Relaxed structures: Rh(111) on NaCl(001) (rock salt structure)

The metal film is strained to fit the substrate, and the learned potential PET-MAD placed it. DFT then relaxed the substrate's upper half and the film's two nearest planes, with the rest of the film rigid.

The substrate's slab alone (18 Cl and 18 Na atoms), relaxed in r2SCAN+rVV10:
36
Lattice="-7.8732 0 0 -3.9366 -11.8098 0 0 0 26.0627" pbc="T T F"
Cl -7.872 -7.873 5.5
Cl -3.935 -7.873 5.5
Cl -7.872 -3.937 5.5
Cl -3.935 -3.937 5.5
Cl -7.872 0 5.5
Cl -3.935 0 5.5
Na -9.84 -9.841 5.595
Na -5.903 -9.841 5.595
Na -9.84 -5.904 5.595
Na -5.903 -5.904 5.595
Na -5.903 -1.968 5.595
Na -1.966 -1.968 5.595
Cl -9.841 -9.841 8.342
Cl -5.905 -9.841 8.342
Na -7.873 -7.873 8.342
Na -3.937 -7.873 8.342
Cl -5.905 -5.905 8.342
Cl -1.968 -5.905 8.342
Na -7.873 -3.937 8.342
Na -3.937 -3.937 8.342
Cl -5.905 -1.968 8.342
Cl -1.968 -1.968 8.342
Na -3.937 0 8.342
Na 0 0 8.342
Na -9.83 -9.834 11.089
Na -5.893 -9.834 11.089
Na -9.83 -5.897 11.089
Na -5.893 -5.897 11.089
Na -5.893 -1.961 11.089
Na -1.956 -1.961 11.089
Cl -11.8 -11.803 11.181
Cl -7.863 -11.803 11.181
Cl -7.863 -7.867 11.181
Cl -3.926 -7.867 11.181
Cl -7.863 -3.93 11.181
Cl -3.926 -3.93 11.181

The strained film alone (60 Rh atoms), relaxed in r2SCAN+rVV10:
60
Lattice="-7.8732 0 0 -3.9366 -11.8098 0 0 0 26.0627" pbc="T T F"
Rh -11.304 -11.519 13.471
Rh -8.68 -11.519 13.471
Rh -6.056 -11.519 13.471
Rh -9.992 -9.157 13.471
Rh -7.368 -9.157 13.471
Rh -4.743 -9.157 13.471
Rh -8.68 -6.795 13.471
Rh -6.056 -6.795 13.471
Rh -3.431 -6.795 13.471
Rh -7.368 -4.433 13.471
Rh -4.743 -4.433 13.471
Rh -2.119 -4.433 13.471
Rh -6.056 -2.071 13.471
Rh -3.431 -2.071 13.471
Rh -0.807 -2.071 13.471
Rh -8.684 -9.969 15.631
Rh -6.059 -9.969 15.631
Rh -3.435 -9.969 15.631
Rh -9.996 -7.607 15.631
Rh -7.372 -7.607 15.631
Rh -4.747 -7.607 15.631
Rh -8.684 -5.245 15.631
Rh -6.059 -5.245 15.631
Rh -3.435 -5.245 15.631
Rh -7.372 -2.883 15.631
Rh -4.747 -2.883 15.631
Rh -2.123 -2.883 15.631
Rh -6.059 -0.521 15.631
Rh -3.435 -0.521 15.631
Rh -0.811 -0.521 15.631
Rh -9.996 -10.779 17.79
Rh -7.372 -10.779 17.79
Rh -4.747 -10.779 17.79
Rh -8.684 -8.417 17.79
Rh -6.06 -8.417 17.79
Rh -3.435 -8.417 17.79
Rh -7.372 -6.056 17.79
Rh -4.747 -6.056 17.79
Rh -2.123 -6.056 17.79
Rh -8.684 -3.694 17.79
Rh -6.06 -3.694 17.79
Rh -3.435 -3.694 17.79
Rh -7.372 -1.332 17.79
Rh -4.747 -1.332 17.79
Rh -2.123 -1.332 17.79
Rh -11.308 -11.567 19.977
Rh -8.684 -11.567 19.977
Rh -6.06 -11.567 19.977
Rh -9.996 -9.205 19.977
Rh -7.372 -9.205 19.977
Rh -4.747 -9.205 19.977
Rh -8.684 -6.843 19.977
Rh -6.06 -6.843 19.977
Rh -3.435 -6.843 19.977
Rh -7.372 -4.481 19.977
Rh -4.747 -4.481 19.977
Rh -2.123 -4.481 19.977
Rh -6.06 -2.119 19.977
Rh -3.435 -2.119 19.977
Rh -0.811 -2.119 19.977
